Relaxed structures: Fm-3m Pt(100) on Fm-3m VH2(111)

12 cells of Pt(100) on 12 of VH2(111), with [02-1] along [10-1]; the film is strained by +2.3% and −4.4% in the plane and +1.4% along its normal. The learned potential PET-MAD placed the film on the substrate, for up to three pairs of terminations. DFT then relaxed up to 6 Å on each side of the interface, with the rest of the substrate held and the rest of the film rigid, and the same atoms of each slab alone.

The interface (H96Pt72V48), relaxed in r2SCAN+rVV10:
216
Lattice="-8.8708 0 0 2.9569 -10.2432 0 0 0 33.6" pbc="T T F"
H -5.914 -8.546 6.734
H -2.957 -8.546 6.734
H 0 -8.546 6.734
H -4.435 -5.985 6.734
H -1.478 -5.985 6.734
H 1.479 -5.985 6.734
H -5.914 -3.424 6.734
H -2.957 -3.424 6.734
H 0 -3.424 6.734
H -7.392 -0.864 6.734
H -4.435 -0.864 6.734
H -1.478 -0.864 6.734
V -4.434 -7.691 7.502
V -1.477 -7.691 7.502
V 1.48 -7.691 7.502
V -5.913 -5.13 7.502
V -2.956 -5.13 7.502
V 0.001 -5.13 7.502
V -7.391 -2.569 7.502
V -4.434 -2.569 7.502
V -1.477 -2.569 7.502
V -5.913 -0.009 7.502
V -2.956 -0.009 7.502
V 0.001 -0.009 7.502
H -4.437 -9.398 8.028
H -1.48 -9.398 8.028
H 1.477 -9.398 8.028
H -5.915 -6.837 8.028
H -2.958 -6.837 8.028
H -0.001 -6.837 8.028
H -7.394 -4.277 8.028
H -4.437 -4.277 8.028
H -1.48 -4.277 8.028
H -5.915 -1.716 8.028
H -2.958 -1.716 8.028
H -0.001 -1.716 8.028
H -4.437 -7.685 9.243
H -1.48 -7.685 9.243
H 1.477 -7.685 9.243
H -5.916 -5.124 9.243
H -2.959 -5.124 9.243
H -0.002 -5.124 9.243
H -7.394 -2.563 9.243
H -4.437 -2.563 9.243
H -1.48 -2.563 9.243
H -5.916 -0.002 9.243
H -2.959 -0.002 9.243
H -0.002 -0.002 9.243
V -4.438 -9.391 9.851
V -1.481 -9.391 9.851
V 1.476 -9.391 9.851
V -5.916 -6.83 9.851
V -2.959 -6.83 9.851
V -0.003 -6.83 9.851
V -7.395 -4.269 9.851
V -4.438 -4.269 9.851
V -1.481 -4.269 9.851
V -5.916 -1.708 9.851
V -2.959 -1.708 9.851
V -0.003 -1.708 9.851
H -5.916 -8.539 10.442
H -2.96 -8.539 10.442
H -0.003 -8.539 10.442
H -4.438 -5.978 10.442
H -1.481 -5.978 10.442
H 1.476 -5.978 10.442
H -5.916 -3.417 10.442
H -2.96 -3.417 10.442
H -0.003 -3.417 10.442
H -7.395 -0.856 10.442
H -4.438 -0.856 10.442
H -1.481 -0.856 10.442
H -4.435 -9.381 11.644
H -5.921 -6.829 11.649
H -7.411 -4.262 11.648
H -4.456 -4.254 11.649
H -1.486 -4.278 11.646
H -1.446 -9.408 11.667
H 1.475 -9.399 11.664
H 0.013 -6.857 11.662
H -2.953 -6.837 11.654
H -5.919 -1.691 11.651
H -2.952 -1.709 11.66
H -0.024 -1.693 11.654
V -5.92 -8.531 12.24
V -2.93 -8.548 12.239
V -4.441 -5.965 12.223
V -1.464 -5.998 12.241
V 1.481 -5.972 12.242
V -5.943 -3.392 12.237
V -2.968 -3.417 12.236
V -0.021 -3.396 12.233
V -7.416 -0.844 12.235
V 0.025 -8.554 12.295
V -4.422 -0.876 12.273
V -1.493 -0.852 12.28
H -4.42 -7.68 12.78
H -5.921 -5.106 12.812
H -2.949 -5.132 12.789
H -0.001 -5.118 12.803
H -5.904 -0.008 12.8
H 2.945 -10.226 12.885
H -1.448 -7.704 12.916
H 1.494 -7.674 12.911
H -4.445 -2.572 12.865
H -1.503 -2.562 12.873
H -7.422 -2.539 12.866
H -2.953 -0.014 12.965
H -5.891 -8.48 14.034
H -4.455 -5.937 14.031
H -2.992 -3.458 14.042
H -5.991 -3.371 14.024
H -0.036 -3.376 14.017
H -7.433 -0.824 14.019
H 0.088 -8.562 14.138
H -2.881 -8.509 14.065
H -1.446 -6.044 14.07
H 1.492 -5.943 14.054
H -4.409 -0.9 14.098
H -1.465 -0.868 14.086
V -2.967 -10.232 14.572
V -4.369 -7.623 14.556
V -2.935 -5.196 14.58
V -5.91 -5.05 14.633
V -0.021 -5.078 14.592
V -5.893 -10.165 14.73
V -4.504 -2.65 14.697
V -1.528 -2.617 14.703
V -7.479 -2.502 14.736
V -1.382 -7.727 14.781
V 1.57 -7.598 14.758
V -2.912 -0.085 14.847
H -1.481 -9.466 15.216
H -7.434 -4.255 15.182
H -5.925 -1.67 15.183
H -0.086 -1.659 15.219
H -4.345 -9.293 15.251
H 1.5 -9.331 15.277
H -2.925 -6.848 15.271
H 0.051 -6.747 15.304
H -1.514 -4.36 15.347
H -3.033 -1.831 15.327
H -5.788 -6.721 15.367
H -4.38 -4.369 15.359
Pt -5.447 -8.175 16.843
Pt -0.285 -3.571 16.83
Pt -7.382 -0.453 16.82
Pt -1.85 -9.6 16.939
Pt -6.37 -2.933 16.915
Pt -1.246 -1.066 16.876
Pt 0.767 -8.813 16.987
Pt -2.678 -7.047 16.963
Pt 0.253 -6.195 16.969
Pt -3.197 -4.406 16.988
Pt -3.875 -1.843 17.036
Pt -5.904 -5.528 17.093
Pt -3.57 -8.813 18.915
Pt -1.488 -5.334 18.931
Pt 0.522 -1.978 18.946
Pt 2.661 -9.693 18.992
Pt -0.853 -7.923 19.003
Pt 1.911 -7.141 19.032
Pt -4.186 -6.235 19.048
Pt 1.223 -4.543 18.985
Pt -2.146 -2.766 18.992
Pt -5.697 -1.113 18.977
Pt -4.899 -3.677 19.061
Pt -2.979 -0.226 19.056
Pt -1.787 -9.647 20.983
Pt 0.949 -8.787 21.009
Pt -5.191 -7.946 20.985
Pt -2.494 -7.085 20.989
Pt 0.198 -6.228 20.981
Pt -5.935 -5.384 21.003
Pt -3.167 -4.507 21.005
Pt -0.484 -3.661 20.973
Pt -6.671 -2.822 20.987
Pt -3.951 -1.956 20.996
Pt -1.227 -1.102 21.007
Pt -7.41 -0.263 20.969
Pt 2.696 -9.643 22.972
Pt -3.464 -8.79 22.972
Pt -0.753 -7.936 22.972
Pt 1.957 -7.083 22.972
Pt -4.203 -6.229 22.972
Pt -1.493 -5.375 22.972
Pt 1.218 -4.522 22.972
Pt -4.942 -3.668 22.972
Pt -2.232 -2.815 22.972
Pt 0.479 -1.961 22.972
Pt -5.682 -1.107 22.972
Pt -2.971 -0.254 22.972
Pt -1.738 -9.645 24.958
Pt 0.972 -8.791 24.958
Pt -5.188 -7.938 24.958
Pt -2.477 -7.084 24.958
Pt 0.233 -6.231 24.958
Pt -5.927 -5.377 24.958
Pt -3.217 -4.523 24.958
Pt -0.506 -3.67 24.958
Pt -6.666 -2.816 24.958
Pt -3.956 -1.963 24.958
Pt -1.245 -1.109 24.958
Pt -7.406 -0.255 24.958
Pt 2.697 -9.644 26.9
Pt -3.463 -8.79 26.9
Pt -0.753 -7.937 26.9
Pt 1.958 -7.083 26.9
Pt -4.203 -6.23 26.9
Pt -1.492 -5.376 26.9
Pt 1.218 -4.523 26.9
Pt -4.942 -3.669 26.9
Pt -2.231 -2.815 26.9
Pt 0.479 -1.962 26.9
Pt -5.681 -1.108 26.9
Pt -2.97 -0.255 26.9

The strained slab of Fm-3m Pt(100) alone (Pt72), relaxed in r2SCAN+rVV10:
72
Lattice="-8.8708 0 0 2.9569 -10.2432 0 0 0 23.04" pbc="T T F"
Pt -1.723 -9.62 6.612
Pt 0.988 -8.767 6.612
Pt -5.174 -7.913 6.612
Pt -2.463 -7.06 6.612
Pt 0.248 -6.206 6.612
Pt -5.912 -5.352 6.612
Pt -3.202 -4.499 6.612
Pt -0.492 -3.646 6.612
Pt -6.652 -2.792 6.612
Pt -3.941 -1.938 6.613
Pt -1.231 -1.085 6.612
Pt -7.392 -0.231 6.612
Pt 2.711 -9.621 8.556
Pt -3.449 -8.768 8.555
Pt -0.738 -7.914 8.556
Pt 1.972 -7.06 8.556
Pt -4.188 -6.207 8.556
Pt -1.477 -5.353 8.556
Pt 1.233 -4.5 8.556
Pt -4.927 -3.646 8.556
Pt -2.217 -2.792 8.556
Pt 0.494 -1.939 8.556
Pt -5.667 -1.085 8.556
Pt -2.956 -0.231 8.556
Pt -1.725 -9.622 10.527
Pt 0.986 -8.769 10.528
Pt -5.174 -7.915 10.528
Pt -2.464 -7.062 10.527
Pt 0.247 -6.208 10.528
Pt -5.914 -5.354 10.527
Pt -3.203 -4.501 10.528
Pt -0.493 -3.647 10.528
Pt -6.653 -2.793 10.527
Pt -3.943 -1.94 10.527
Pt -1.232 -1.086 10.528
Pt -7.392 -0.233 10.527
Pt 2.711 -9.623 12.511
Pt -3.45 -8.77 12.511
Pt -0.739 -7.916 12.511
Pt 1.972 -7.062 12.511
Pt -4.189 -6.209 12.511
Pt -1.478 -5.355 12.511
Pt 1.232 -4.502 12.511
Pt -4.928 -3.648 12.511
Pt -2.217 -2.794 12.511
Pt 0.493 -1.941 12.511
Pt -5.667 -1.087 12.511
Pt -2.957 -0.234 12.511
Pt -1.724 -9.625 14.498
Pt 0.987 -8.771 14.498
Pt -5.174 -7.918 14.498
Pt -2.463 -7.064 14.498
Pt 0.247 -6.21 14.498
Pt -5.913 -5.357 14.498
Pt -3.202 -4.503 14.498
Pt -0.492 -3.649 14.498
Pt -6.652 -2.796 14.498
Pt -3.942 -1.942 14.498
Pt -1.231 -1.089 14.498
Pt -7.391 -0.235 14.498
Pt 2.711 -9.624 16.439
Pt -3.449 -8.77 16.439
Pt -0.739 -7.917 16.439
Pt 1.972 -7.063 16.439
Pt -4.188 -6.209 16.439
Pt -1.478 -5.356 16.439
Pt 1.233 -4.502 16.439
Pt -4.928 -3.649 16.439
Pt -2.217 -2.795 16.439
Pt 0.493 -1.941 16.439
Pt -5.667 -1.088 16.439
Pt -2.956 -0.234 16.439
